Relaxed point defects in SrLa3MgAlO8 (Amm2)

Each is one defect in a periodic cell, named by the atoms that it adds and removes. Nearby atoms may have rearranged, and its site needn't be the most stable one. Unless it was free, the lattice is the bulk crystal's, which may come from another functional.

Sr in place of one La atom (Al6La17Mg6O48Sr7, charge -1), relaxed in r2SCAN:
84
Lattice="-10.7913 0 0 -5.3956 8.122 -6.3004 -5.3956 -8.122 -6.3004" pbc="T T T"
Sr -16.188 -0.001 -12.594
Sr -10.793 -0.004 -12.557
O -17.5 -1.411 -10.797
O -14.872 -1.411 -10.782
O -12.122 -1.438 -10.799
O -9.46 -1.437 -10.782
Mg -18.895 0 -10.84
Mg -13.478 0 -10.841
O -17.502 1.412 -10.8
O -14.873 1.411 -10.786
O -12.123 1.438 -10.801
O -9.459 1.437 -10.787
La -16.189 0.003 -9.065
Sr -10.794 0.004 -9.053
La -13.472 -2.701 -9.046
La -8.096 -2.697 -9.046
La -13.472 2.698 -9.047
La -8.1 2.698 -9.046
O -10.805 -2.807 -8.781
O -16.2 -2.707 -8.779
O -16.199 2.705 -8.782
O -10.803 2.809 -8.782
O -13.571 -0.001 -8.6
O -7.991 0.001 -8.6
O -16.17 -5.417 -6.65
O -13.484 -2.666 -6.709
O -8.12 -2.665 -6.708
O -13.483 2.669 -6.708
O -8.121 2.669 -6.708
O -16.168 5.413 -6.661
O -10.774 -5.416 -6.629
O -16.164 -0.003 -6.612
O -10.772 5.414 -6.627
O -10.766 -0.002 -6.515
Sr -10.793 -2.702 -6.304
Sr -5.396 -2.704 -6.3
La -13.49 0.004 -6.258
La -8.104 0.002 -6.26
Sr -10.793 2.699 -6.304
Sr -5.397 2.702 -6.301
La -13.493 -5.424 -6.241
La -8.095 -5.425 -6.241
La -13.497 5.427 -6.241
La -8.091 5.425 -6.24
Mg -13.489 -2.704 -4.569
Mg -8.093 -2.705 -4.568
Mg -13.489 2.705 -4.568
Mg -8.093 2.705 -4.567
Al -10.792 -5.414 -4.494
Al -5.396 -5.411 -4.488
O -12.109 -4.117 -4.494
O -9.474 -4.117 -4.48
O -6.712 -4.107 -4.526
O -4.079 -4.105 -4.509
O -12.111 -1.301 -4.459
O -6.713 -1.295 -4.488
O -4.078 -1.295 -4.468
Al -10.791 0 -4.525
Al -5.396 0 -4.491
O -12.11 1.302 -4.459
O -6.714 1.295 -4.489
O -4.078 1.296 -4.469
O -12.108 4.116 -4.494
O -9.475 4.116 -4.477
O -6.711 4.106 -4.525
O -4.081 4.104 -4.506
Al -10.791 5.414 -4.496
Al -5.396 5.411 -4.471
O -9.472 -1.303 -4.436
O -9.472 1.303 -4.436
La -10.796 -2.698 -2.777
La -5.4 -2.721 -2.773
La -10.799 2.694 -2.775
La -5.404 2.717 -2.77
La -8.092 -0.001 -2.742
La -2.684 0.001 -2.74
O -5.412 0.004 -2.471
O -10.811 0.003 -2.446
O -8.064 -2.726 -2.301
O -2.694 -2.724 -2.3
O -8.067 2.722 -2.299
O -2.693 2.722 -2.299
O -8.104 -0.004 -0.401
O -2.708 -0.002 -0.4

La in place of one O atom (Al6La19Mg6O47Sr6, charge +1), loosely relaxed in r2SCAN:
84
Lattice="-10.7913 0 0 -5.3956 8.122 -6.3004 -5.3956 -8.122 -6.3004" pbc="T T T"
O -17.494 -1.47 -10.854
O -14.85 -1.413 -10.872
Mg -18.91 -0.033 -10.864
Mg -13.514 0.003 -10.946
O -12.176 1.486 -10.863
O -14.901 1.41 -10.825
O -9.522 1.436 -10.828
O -12.05 -1.373 -10.744
O -17.544 1.346 -10.666
Al -10.742 -2.658 -10.479
O -9.457 -1.35 -10.316
La -11.06 0.375 -9.175
La -18.511 -2.954 -9.135
La -16.106 -0.05 -9.101
La -13.58 2.798 -9.082
La -13.546 -2.686 -9.034
La -8.15 2.776 -9.036
O -16.074 -2.75 -8.792
O -16.154 2.721 -8.766
O -10.857 2.811 -8.812
O -13.568 0.044 -8.664
O -10.895 -2.885 -8.61
La -9.329 -1.214 -7.615
O -8.103 -3.092 -6.753
O -13.556 -2.688 -6.679
O -16.059 0.096 -6.653
O -13.502 2.832 -6.723
O -7.914 2.856 -6.666
O -10.815 5.394 -6.654
O -16.079 5.495 -6.73
O -10.906 -5.495 -6.609
O -16.179 -5.407 -6.629
O -11.149 0.068 -6.643
La -13.555 -5.472 -6.251
La -8.128 -5.42 -6.286
Sr -16.194 -2.642 -6.317
La -13.549 -0.013 -6.262
Sr -10.741 2.695 -6.344
Sr -16.075 2.846 -6.276
La -13.522 5.419 -6.304
La -7.959 5.408 -6.253
Sr -11.093 -3.004 -6.17
La -7.647 0.426 -6.202
O -9.444 -1.248 -4.949
Mg -8.12 -2.67 -4.701
Al -10.772 -0.013 -4.687
Al -10.723 5.399 -4.707
Al -5.433 -5.334 -4.645
O -9.438 1.325 -4.556
Mg -13.444 2.683 -4.604
O -9.408 4.141 -4.553
O -12.203 -4.202 -4.451
O -9.556 -4.097 -4.471
O -6.752 -4.067 -4.514
O -4.122 -4.083 -4.514
Mg -13.531 -2.705 -4.512
O -12.074 -1.348 -4.451
O -6.686 -1.241 -4.49
O -12.068 1.274 -4.459
Mg -8.039 2.782 -4.486
O -11.994 4.039 -4.549
O -4.008 4.194 -4.453
Al -10.841 -5.469 -4.413
O -4.066 -1.281 -4.427
O -4.037 1.318 -4.444
O -6.609 1.388 -4.37
O -6.633 4.166 -4.419
Al -5.326 0.021 -4.331
La -10.786 -2.674 -2.784
La -5.417 -2.725 -2.785
La -8.13 -0.028 -2.766
La -2.624 0.006 -2.756
La -10.701 2.638 -2.822
La -5.348 2.711 -2.719
O -10.615 -0.086 -2.537
O -8.164 -2.615 -2.378
O -5.369 0.006 -2.439
O -2.609 2.632 -2.35
O -2.685 -2.733 -2.309
O -8.163 2.694 -2.315
O -8.153 -0.052 -0.377
O -2.613 -0.044 -0.425
Sr -10.781 -0.028 -0.032
Sr -5.418 -0.004 -0.01

La in place of one O atom (Al6La19Mg6O47Sr6, charge +3), loosely relaxed in r2SCAN:
84
Lattice="-10.7913 0 0 -5.3956 8.122 -6.3004 -5.3956 -8.122 -6.3004" pbc="T T T"
Mg -13.527 0.009 -10.99
O -14.85 -1.409 -10.867
Mg -18.912 -0.042 -10.878
O -12.184 1.495 -10.904
O -17.497 -1.468 -10.85
O -12.06 -1.362 -10.758
O -14.897 1.41 -10.822
O -9.524 1.42 -10.823
O -17.541 1.335 -10.625
O -9.459 -1.367 -10.329
La -11.08 0.352 -9.271
La -18.506 -2.966 -9.222
La -16.087 -0.032 -9.111
La -13.573 2.793 -9.076
La -13.55 -2.678 -9.042
La -8.136 2.756 -9.036
O -16.111 -2.739 -8.798
O -16.121 2.753 -8.773
O -10.849 2.759 -8.828
O -13.547 0.057 -8.666
O -10.889 -2.837 -8.603
La -9.456 -1.327 -7.535
O -7.98 -2.853 -6.774
O -13.563 -2.631 -6.68
O -16.135 0.054 -6.667
O -10.996 0.115 -6.727
O -7.946 2.733 -6.656
O -13.499 2.845 -6.73
O -10.801 5.398 -6.663
O -16.072 5.496 -6.663
O -10.924 -5.493 -6.6
O -16.172 -5.405 -6.634
La -8.122 -5.387 -6.281
Sr -16.157 -2.659 -6.307
La -13.531 -0.029 -6.258
Sr -10.757 2.697 -6.343
Sr -16.089 2.809 -6.286
La -13.523 5.395 -6.325
La -7.974 5.407 -6.254
La -13.57 -5.5 -6.249
Sr -11.186 -3.062 -6.128
La -7.69 0.353 -6.089
O -9.46 -1.263 -4.937
Al -10.719 5.408 -4.73
Al -5.429 -5.33 -4.643
Mg -8.116 -2.657 -4.648
Al -10.752 -0.018 -4.578
Mg -13.441 2.67 -4.632
O -11.989 4.037 -4.573
O -9.546 -4.096 -4.525
O -6.752 -4.064 -4.52
O -4.116 -4.089 -4.501
Mg -13.538 -2.703 -4.474
O -12.078 -1.34 -4.479
O -6.688 -1.222 -4.454
O -12.051 1.272 -4.48
O -9.407 1.31 -4.518
O -4.027 1.303 -4.48
Mg -8.038 2.79 -4.476
O -9.413 4.143 -4.549
Al -10.834 -5.472 -4.422
O -12.218 -4.219 -4.417
O -4.07 -1.286 -4.401
O -6.605 1.39 -4.381
O -6.639 4.17 -4.421
O -4.007 4.173 -4.448
Al -5.314 0.023 -4.305
Al -5.344 5.459 -4.274
La -10.785 -2.7 -2.768
La -5.418 -2.734 -2.776
La -10.69 2.666 -2.815
La -8.108 -0.012 -2.712
La -2.631 0.017 -2.748
La -5.341 2.716 -2.723
O -10.624 -0.104 -2.564
O -8.182 -2.615 -2.384
O -5.36 0.048 -2.431
O -2.659 -2.757 -2.302
O -8.164 2.714 -2.307
O -2.639 2.689 -2.344
O -8.152 -0.021 -0.365
O -2.625 -0.017 -0.44
Sr -10.793 -0.019 -0.064
Sr -5.412 0.006 -0.012

La in place of one O atom (Al6La19Mg6O47Sr6, charge +5), loosely relaxed in r2SCAN:
84
Lattice="-10.7913 0 0 -5.3956 8.122 -6.3004 -5.3956 -8.122 -6.3004" pbc="T T T"
Sr -16.215 -0.019 -12.568
Mg -13.537 0.003 -10.933
O -12.127 1.414 -10.858
O -14.864 1.471 -10.867
O -12.145 -1.456 -10.817
O -14.896 -1.433 -10.772
O -9.496 -1.429 -10.837
Mg -18.888 0.015 -10.826
O -9.481 1.411 -10.848
O -17.506 1.422 -10.732
Al -16.209 -2.636 -10.462
O -17.511 -1.352 -10.511
La -10.926 -0.11 -9.384
La -16.057 0.115 -9.139
La -8.103 2.682 -9.06
La -13.447 -2.688 -8.978
La -8.221 -2.675 -9.016
La -13.479 2.643 -9.023
O -10.749 -2.833 -8.819
O -13.655 0.094 -8.717
O -16.138 2.711 -8.727
O -16.021 -2.752 -8.639
O -8.427 0.018 -8.466
O -10.722 2.438 -8.508
O -11.418 -0.545 -7.111
O -11.068 5.683 -6.805
O -15.976 -0.043 -6.674
La -9.968 1.004 -6.719
O -13.465 2.779 -6.675
O -10.852 -5.377 -6.609
O -13.483 -2.823 -6.637
O -7.978 -2.696 -6.592
O -8.158 2.496 -6.564
O -16.231 5.362 -6.556
O -16.228 -5.332 -6.54
La -13.453 -5.424 -6.25
Sr -10.838 -2.742 -6.31
La -7.373 -0.304 -6.321
La -13.541 -0.041 -6.294
Sr -11.121 3.478 -6.291
La -13.585 5.566 -6.265
La -8.092 -5.331 -6.216
Sr -16.024 -2.79 -6.23
Sr -16.102 2.683 -6.235
La -8.103 5.421 -6.18
O -9.324 -0.477 -4.791
O -11.601 1.395 -4.766
Al -10.795 -5.39 -4.597
Al -5.392 -5.434 -4.618
Al -5.402 5.34 -4.557
O -9.5 -4.033 -4.497
Mg -13.441 -2.732 -4.487
Mg -8.052 -2.711 -4.453
O -6.651 1.243 -4.458
Mg -13.427 2.722 -4.537
Mg -8.022 2.723 -4.519
O -9.544 4.072 -4.495
O -6.72 4.092 -4.461
O -4.059 4.088 -4.482
O -4.069 -4.166 -4.402
O -12.118 -4.148 -4.447
O -6.573 -1.349 -4.364
O -3.995 -1.302 -4.394
O -3.953 1.28 -4.44
O -6.686 -4.15 -4.288
Al -5.265 0.018 -4.269
O -12.156 4.231 -4.304
O -12.012 -1.358 -4.214
Al -10.878 -0.072 -4.091
La -5.299 -2.719 -2.793
La -5.33 2.761 -2.752
La -10.82 -2.967 -2.626
La -7.976 -0.002 -2.625
La -2.762 0.008 -2.599
La -10.808 2.84 -2.607
O -8.387 -2.483 -2.374
O -5.281 0.069 -2.413
O -10.617 0.285 -2.411
O -8.241 2.553 -2.404
O -2.616 2.594 -2.287
O -2.751 -2.859 -2.221
O -2.699 -0.144 -0.375
O -8.048 -0.046 -0.33
Sr -10.789 0.004 -0.034

La in place of one O atom (Al6La19Mg6O47Sr6, charge -1), loosely relaxed in r2SCAN:
84
Lattice="-10.7913 0 0 -5.3956 8.122 -6.3004 -5.3956 -8.122 -6.3004" pbc="T T T"
Sr -10.797 -0.031 -12.56
O -14.88 -1.425 -10.863
Mg -18.836 0.008 -10.931
O -9.423 1.465 -10.9
O -17.504 -1.434 -10.83
O -12.104 -1.417 -10.798
O -9.456 -1.408 -10.793
Mg -13.469 -0.024 -10.799
O -17.455 1.405 -10.818
O -12.08 1.441 -10.782
O -14.836 1.385 -10.695
La -10.534 0.221 -9.151
La -16.234 -0.066 -9.122
La -13.482 -2.664 -9.012
La -8.107 -2.64 -8.997
La -13.388 2.681 -9.001
La -8.094 2.743 -9.009
O -16.194 -2.688 -8.764
O -10.675 2.851 -8.844
O -10.867 -2.784 -8.72
O -7.939 0.062 -8.717
O -16.226 2.724 -8.725
O -13.663 -0.182 -8.596
La -11.446 -0.671 -6.771
O -10.695 -5.591 -6.743
O -13.396 -2.851 -6.699
O -7.996 -2.925 -6.688
O -16.354 0.084 -6.676
O -8.068 2.778 -6.671
O -13.639 2.899 -6.656
O -16.188 5.409 -6.655
O -16.217 -5.364 -6.602
O -10.816 5.38 -6.63
La -14.041 0.373 -6.361
La -8.019 -5.503 -6.268
Sr -10.528 -3.274 -6.339
Sr -5.418 -2.692 -6.285
La -8.072 0.032 -6.331
Sr -10.799 2.75 -6.343
Sr -5.497 2.818 -6.275
La -13.537 5.394 -6.251
La -13.44 -5.382 -6.25
La -8.089 5.41 -6.229
Mg -13.445 -2.661 -4.65
O -9.578 -1.266 -4.727
O -12.12 1.189 -4.682
Al -5.357 -5.347 -4.574
O -4.037 -4.065 -4.555
Mg -8.096 -2.707 -4.554
Al -10.797 5.407 -4.563
O -12.04 -4.141 -4.484
O -6.743 -1.296 -4.462
O -4.095 -1.232 -4.543
Mg -13.478 2.73 -4.487
Mg -8.128 2.707 -4.533
O -12.098 4.106 -4.459
O -9.485 4.122 -4.47
O -6.723 4.126 -4.481
O -9.42 -4.191 -4.403
O -6.688 -4.09 -4.443
Al -5.472 -0.003 -4.36
O -9.528 1.306 -4.404
O -6.758 1.297 -4.417
O -4.182 1.374 -4.404
O -4.083 4.151 -4.392
Al -5.408 5.44 -4.394
Al -10.754 -5.477 -4.302
O -12.063 -1.32 -4.296
Al -10.79 0.026 -4.154
La -5.345 -2.747 -2.763
La -5.436 2.721 -2.794
La -10.781 -2.773 -2.734
La -8.077 0.004 -2.695
La -2.741 -0.016 -2.735
La -10.775 2.829 -2.723
O -5.403 -0.059 -2.465
O -10.749 0.023 -2.372
O -2.752 -2.716 -2.296
O -8.19 -2.622 -2.341
O -2.554 2.583 -2.346
O -8.1 2.705 -2.299
O -8.065 -0.008 -0.408
O -2.673 0.017 -0.399
Sr -5.363 0.002 -0.005

La in place of one O atom (Al6La19Mg6O47Sr6, charge +2, atomic moments summing to 0.6 μB), loosely relaxed in r2SCAN:
84
Lattice="-10.7913 0 0 -5.3956 8.122 -6.3004 -5.3956 -8.122 -6.3004" pbc="T T T"
Mg -13.521 0.006 -10.972
O -17.497 -1.471 -10.851
O -14.852 -1.41 -10.871
Mg -18.911 -0.037 -10.869
O -12.181 1.49 -10.879
O -14.9 1.411 -10.829
O -9.525 1.425 -10.827
O -12.052 -1.366 -10.745
O -17.542 1.34 -10.641
Al -10.738 -2.657 -10.514
O -9.454 -1.355 -10.308
La -18.506 -2.968 -9.18
La -11.076 0.361 -9.218
La -16.101 -0.036 -9.106
La -13.582 2.798 -9.081
La -13.547 -2.68 -9.036
La -8.143 2.765 -9.034
O -16.093 -2.745 -8.794
O -16.132 2.74 -8.769
O -10.846 2.782 -8.82
O -13.566 0.056 -8.668
O -10.891 -2.857 -8.604
La -9.396 -1.276 -7.566
O -8.043 -3.004 -6.761
O -13.559 -2.648 -6.678
O -16.095 0.079 -6.659
O -11.103 0.074 -6.677
O -7.916 2.805 -6.659
O -13.494 2.855 -6.728
O -10.819 5.394 -6.66
O -16.078 5.498 -6.698
O -10.921 -5.49 -6.603
O -16.182 -5.41 -6.633
La -8.122 -5.398 -6.283
Sr -16.175 -2.654 -6.309
La -13.543 -0.033 -6.262
Sr -10.75 2.691 -6.343
Sr -16.077 2.833 -6.279
La -13.522 5.402 -6.318
La -7.958 5.41 -6.253
La -13.558 -5.491 -6.247
La -7.66 0.401 -6.153
Sr -11.137 -3.023 -6.149
O -9.444 -1.249 -4.962
Mg -8.118 -2.663 -4.676
Al -10.721 5.403 -4.722
Al -5.432 -5.335 -4.644
Al -10.761 -0.016 -4.638
Mg -13.442 2.676 -4.618
O -11.987 4.033 -4.556
O -9.408 4.145 -4.556
O -9.552 -4.094 -4.499
O -6.751 -4.066 -4.509
O -4.12 -4.088 -4.514
Mg -13.534 -2.707 -4.491
O -12.072 -1.349 -4.455
O -6.684 -1.233 -4.473
O -12.062 1.271 -4.465
O -9.423 1.322 -4.546
O -4.032 1.311 -4.469
Mg -8.035 2.79 -4.481
Al -10.839 -5.469 -4.423
O -12.212 -4.212 -4.436
O -4.067 -1.284 -4.411
O -6.606 1.392 -4.373
O -6.632 4.17 -4.412
O -4.004 4.188 -4.449
Al -5.32 0.023 -4.32
La -10.785 -2.688 -2.773
La -5.416 -2.731 -2.783
La -2.633 0.01 -2.753
La -10.69 2.651 -2.822
La -8.121 -0.021 -2.744
La -5.339 2.716 -2.721
O -10.609 -0.095 -2.562
O -8.18 -2.609 -2.386
O -5.358 0.032 -2.437
O -2.683 -2.755 -2.306
O -8.171 2.705 -2.312
O -2.641 2.654 -2.349
O -8.15 -0.03 -0.371
O -2.613 -0.04 -0.435
Sr -10.79 -0.025 -0.05
Sr -5.417 0.004 -0.012

La in place of one O atom (Al6La19Mg6O47Sr6, charge +4, atomic moments summing to 0.4 μB), loosely relaxed in r2SCAN:
84
Lattice="-10.7913 0 0 -5.3956 8.122 -6.3004 -5.3956 -8.122 -6.3004" pbc="T T T"
Mg -13.529 0.011 -11.011
O -14.845 -1.413 -10.875
Mg -18.918 -0.046 -10.916
O -12.199 1.508 -10.92
O -17.504 -1.473 -10.826
O -12.044 -1.348 -10.754
O -14.907 1.409 -10.826
O -9.53 1.412 -10.802
O -17.555 1.322 -10.552
O -9.44 -1.341 -10.202
La -11.143 0.373 -9.274
La -18.487 -3.015 -9.22
La -16.049 -0.04 -9.129
La -13.586 2.812 -9.081
La -13.545 -2.688 -9.043
La -8.146 2.796 -9.042
O -16.104 -2.75 -8.803
O -16.106 2.792 -8.768
O -10.851 2.761 -8.83
O -13.56 0.063 -8.673
O -10.897 -2.857 -8.59
La -9.504 -1.369 -7.56
O -7.985 -2.841 -6.788
O -11.008 0.111 -6.762
O -13.562 -2.62 -6.677
O -16.168 0.041 -6.711
O -7.947 2.688 -6.668
O -13.492 2.861 -6.734
O -10.823 5.404 -6.662
O -10.95 -5.5 -6.583
O -16.16 -5.408 -6.636
O -16.052 5.517 -6.617
La -13.572 -5.493 -6.252
La -8.132 -5.377 -6.272
Sr -16.152 -2.657 -6.306
La -13.533 -0.042 -6.257
Sr -10.751 2.693 -6.34
Sr -16.079 2.815 -6.282
La -13.499 5.37 -6.338
La -7.965 5.419 -6.247
Sr -11.187 -3.058 -6.107
La -7.669 0.36 -6.059
O -9.463 -1.26 -5.018
Al -5.432 -5.326 -4.653
Mg -8.123 -2.649 -4.654
Al -10.716 5.402 -4.729
Al -10.744 -0.027 -4.575
Mg -13.437 2.661 -4.642
O -11.977 4.02 -4.576
O -9.403 4.141 -4.569
O -9.552 -4.089 -4.535
O -6.753 -4.053 -4.527
O -4.118 -4.087 -4.505
Mg -13.542 -2.698 -4.474
O -12.071 -1.347 -4.472
O -12.042 1.263 -4.486
O -9.388 1.293 -4.518
O -4.028 1.299 -4.501
Mg -8.029 2.793 -4.477
Al -10.843 -5.472 -4.412
O -12.226 -4.223 -4.421
O -4.077 -1.286 -4.395
O -6.699 -1.205 -4.449
O -6.599 1.395 -4.378
O -6.628 4.177 -4.427
O -3.989 4.193 -4.445
Al -5.312 0.026 -4.283
Al -5.329 5.473 -4.288
La -5.422 -2.741 -2.78
La -2.632 0.019 -2.751
La -10.67 2.66 -2.821
La -10.79 -2.704 -2.738
La -8.105 -0.01 -2.689
La -5.341 2.719 -2.718
O -10.602 -0.118 -2.575
O -8.192 -2.608 -2.398
O -5.353 0.064 -2.424
O -2.654 -2.787 -2.298
O -8.163 2.722 -2.311
O -2.651 2.68 -2.346
O -8.149 -0.013 -0.356
O -2.623 -0.039 -0.447
Sr -10.802 -0.005 -0.076
Sr -5.414 0.006 -0.015

La in place of one Sr atom (Al6La19Mg6O48Sr5, charge +1), relaxed in r2SCAN:
84
Lattice="-10.7913 0 0 -5.3956 8.122 -6.3004 -5.3956 -8.122 -6.3004" pbc="T T T"
Sr -16.184 0 -12.586
La -10.79 -0.004 -12.584
O -17.506 -1.408 -10.791
O -14.869 -1.408 -10.777
O -12.09 -1.388 -10.808
O -9.492 -1.386 -10.788
Mg -18.879 0.002 -10.842
Mg -13.495 0 -10.842
O -17.506 1.411 -10.794
O -14.868 1.41 -10.777
O -12.091 1.389 -10.806
O -9.492 1.389 -10.794
La -16.191 0.002 -9.074
La -13.491 -2.709 -9.033
La -8.088 -2.711 -9.033
La -10.795 0.002 -9.025
La -13.49 2.713 -9.034
La -8.088 2.713 -9.033
O -16.201 -2.704 -8.775
O -10.805 -2.681 -8.78
O -16.201 2.707 -8.775
O -10.804 2.685 -8.781
O -13.457 -0.001 -8.602
O -8.091 0.005 -8.602
O -13.495 -2.704 -6.699
O -8.104 -2.692 -6.699
O -13.496 2.701 -6.699
O -8.104 2.71 -6.698
O -16.172 5.494 -6.65
O -16.174 -5.496 -6.648
O -10.778 -5.417 -6.629
O -16.174 0 -6.633
O -10.778 0.001 -6.591
O -10.777 5.419 -6.63
Sr -10.791 -2.714 -6.299
Sr -5.396 -2.706 -6.295
Sr -10.792 2.716 -6.298
Sr -5.396 2.707 -6.294
La -13.476 -5.393 -6.245
La -8.114 -5.395 -6.247
La -13.511 0.002 -6.246
La -8.08 -0.001 -6.245
La -13.479 5.403 -6.246
La -8.112 5.398 -6.246
Mg -13.493 -2.708 -4.561
Mg -8.09 -2.708 -4.561
Mg -13.493 2.711 -4.56
Mg -8.091 2.711 -4.56
Al -10.791 -5.415 -4.486
Al -5.396 -5.417 -4.471
O -12.105 -4.114 -4.485
O -9.477 -4.114 -4.472
O -6.711 -4.131 -4.502
O -4.081 -4.13 -4.486
O -12.105 -1.293 -4.461
O -6.71 -1.296 -4.485
O -4.082 -1.297 -4.474
Al -10.792 0.002 -4.531
Al -5.396 0.002 -4.491
O -12.105 1.296 -4.459
O -6.711 1.299 -4.487
O -4.081 1.299 -4.472
O -12.107 4.118 -4.487
O -9.477 4.117 -4.471
O -6.711 4.133 -4.498
O -4.081 4.132 -4.487
Al -10.792 5.418 -4.488
Al -5.396 5.42 -4.466
O -9.479 -1.294 -4.444
O -9.479 1.296 -4.447
La -10.795 -2.712 -2.787
La -5.398 -2.701 -2.772
La -8.083 0.001 -2.75
La -2.705 0.001 -2.75
La -10.795 2.717 -2.79
La -5.397 2.703 -2.771
O -5.408 0.002 -2.464
O -10.805 0.003 -2.388
O -8.052 -2.73 -2.302
O -2.705 -2.724 -2.303
O -8.055 2.726 -2.3
O -2.704 2.731 -2.301
O -8.191 -0.002 -0.398
O -2.617 0.009 -0.398

La in place of one Mg atom (Al6La19Mg5O48Sr6, charge +1), loosely relaxed in r2SCAN:
84
Lattice="-10.7913 0 0 -5.3956 8.122 -6.3004 -5.3956 -8.122 -6.3004" pbc="T T T"
La -18.974 0.041 -11.1
Mg -13.503 -0.001 -10.857
O -17.425 1.564 -10.899
O -17.428 -1.494 -10.768
O -14.863 -1.422 -10.754
O -12.137 -1.431 -10.809
O -14.865 1.421 -10.769
O -12.123 1.416 -10.796
O -9.608 -1.49 -10.384
O -9.615 1.511 -10.28
La -13.518 -2.735 -9.057
La -7.987 -2.789 -9.015
La -16.142 0.023 -9.033
La -10.989 -0.011 -8.992
La -13.506 2.744 -9.047
La -7.978 2.801 -8.991
O -16.216 2.752 -8.775
O -11.066 -2.878 -8.721
O -16.204 -2.799 -8.746
O -11.092 2.962 -8.726
O -13.458 -0.026 -8.591
O -7.736 0.082 -8.538
O -13.571 -2.772 -6.667
O -8.14 -2.605 -6.723
O -13.587 2.721 -6.678
O -8.146 2.736 -6.706
O -15.938 -5.536 -6.56
O -10.663 -5.371 -6.631
O -16.062 -0.007 -6.611
O -10.723 0.01 -6.622
O -16.065 5.431 -6.601
O -10.694 5.424 -6.612
La -13.512 -5.108 -6.295
Sr -10.773 -2.674 -6.304
Sr -5.391 -2.664 -6.277
La -8.067 0.001 -6.283
Sr -10.795 2.711 -6.301
Sr -5.393 2.7 -6.277
La -13.537 5.224 -6.336
La -8.101 -5.414 -6.234
La -13.549 0.028 -6.209
La -8.096 5.385 -6.24
O -6.717 -4.103 -4.673
Al -10.736 -5.338 -4.563
Mg -8.084 -2.695 -4.605
O -12.122 -1.268 -4.552
Mg -8.096 2.694 -4.6
O -6.736 4.092 -4.57
O -9.448 -4.083 -4.494
O -12.063 -4.03 -4.512
Mg -13.488 -2.662 -4.484
O -6.703 -1.291 -4.5
Al -10.808 0.012 -4.543
Al -5.388 0.011 -4.455
O -12.117 1.304 -4.542
O -9.492 1.307 -4.457
O -6.703 1.301 -4.546
Mg -13.49 2.699 -4.526
O -12.088 4.082 -4.536
O -9.464 4.089 -4.464
Al -10.756 5.364 -4.536
Al -5.437 -5.363 -4.431
O -4.079 -4.085 -4.402
O -9.489 -1.294 -4.437
O -4.081 -1.283 -4.419
O -4.077 1.307 -4.415
O -4.092 4.1 -4.399
Al -5.45 5.357 -4.41
La -8.087 -0.005 -2.85
La -10.777 -2.675 -2.781
La -2.671 0.013 -2.756
La -10.772 2.678 -2.77
La -5.448 -2.72 -2.739
La -5.446 2.717 -2.743
O -10.922 0.018 -2.501
O -5.459 0.037 -2.463
O -8.024 -2.869 -2.365
O -2.567 -2.685 -2.296
O -8.03 2.725 -2.301
O -2.544 2.729 -2.287
O -8.329 -0.456 -0.684
O -2.721 0.012 -0.396
Sr -0.169 -0.043 -0.08
Sr -5.259 -0.018 -0.028

Mg in place of one O atom (Al6La18Mg7O47Sr6, charge +2), relaxed in r2SCAN:
84
Lattice="-10.7913 0 0 -5.3956 8.122 -6.3004 -5.3956 -8.122 -6.3004" pbc="T T T"
Mg -13.513 -0.013 -10.921
O -9.462 1.418 -10.859
O -12.156 -1.452 -10.81
O -14.894 -1.422 -10.789
O -9.514 -1.411 -10.76
Mg -18.906 0.023 -10.835
O -17.5 1.429 -10.763
O -14.865 1.41 -10.799
O -12.097 1.383 -10.736
O -17.528 -1.352 -10.576
La -10.923 -0.116 -9.197
La -16.113 0.043 -9.074
La -7.97 2.807 -9.144
La -13.514 -2.753 -9.024
La -8.176 -2.73 -9.016
La -13.54 2.673 -9.015
O -10.834 -2.721 -8.767
O -16.154 2.717 -8.77
O -16.105 -2.727 -8.721
O -13.541 -0.015 -8.601
O -10.594 2.483 -8.567
O -8.37 0.189 -8.425
Mg -9.524 1.387 -7.265
O -13.477 -2.778 -6.683
O -13.542 2.697 -6.659
O -8.169 2.739 -6.725
O -16.251 -5.38 -6.556
O -10.835 -5.409 -6.602
O -7.987 -2.745 -6.635
O -16.154 -0.046 -6.646
O -10.856 0.063 -6.621
O -16.206 5.408 -6.589
O -10.909 5.47 -6.637
La -13.463 -5.401 -6.253
Sr -16.096 -2.755 -6.264
Sr -10.778 -2.682 -6.286
Sr -5.407 2.679 -6.277
Sr -10.809 8.102 -6.284
La -8.068 -5.41 -6.235
La -13.488 0.042 -6.225
Sr -11.123 3.035 -6.156
La -8.125 5.375 -6.229
La -13.555 5.493 -6.234
La -7.738 -0.324 -6.145
Al -10.766 -5.404 -4.563
Mg -13.442 -2.675 -4.573
Al -10.727 0.061 -4.581
Mg -8.174 2.621 -4.621
Al -5.369 -5.449 -4.511
O -12.058 -4.076 -4.485
O -9.449 -4.123 -4.503
O -12.043 -1.252 -4.482
O -9.391 -1.249 -4.508
O -6.727 1.22 -4.457
Mg -13.541 2.726 -4.472
O -9.561 4.083 -4.472
O -6.774 4.066 -4.484
O -4.136 4.106 -4.453
Al -5.444 5.372 -4.544
O -4.055 -4.123 -4.43
Mg -8.054 -2.766 -4.43
O -6.6 -1.392 -4.354
O -4.015 -1.279 -4.444
O -4.079 1.302 -4.441
O -12.053 1.378 -4.446
O -12.204 4.208 -4.374
O -6.662 -4.169 -4.269
Al -5.331 -0.012 -4.324
Al -10.831 5.457 -4.329
La -10.754 -2.68 -2.761
La -5.313 -2.713 -2.731
La -8.115 -0.006 -2.685
La -2.632 0.013 -2.716
La -10.797 2.713 -2.703
La -5.433 2.712 -2.75
O -10.678 0.082 -2.496
O -5.336 0.016 -2.429
O -8.242 -2.71 -2.283
O -2.671 -2.696 -2.293
O -8.175 2.63 -2.307
O -2.749 2.735 -2.28
O -8.076 -0.09 -0.356
O -2.662 0.027 -0.401
Sr -10.796 0.003 -0.013
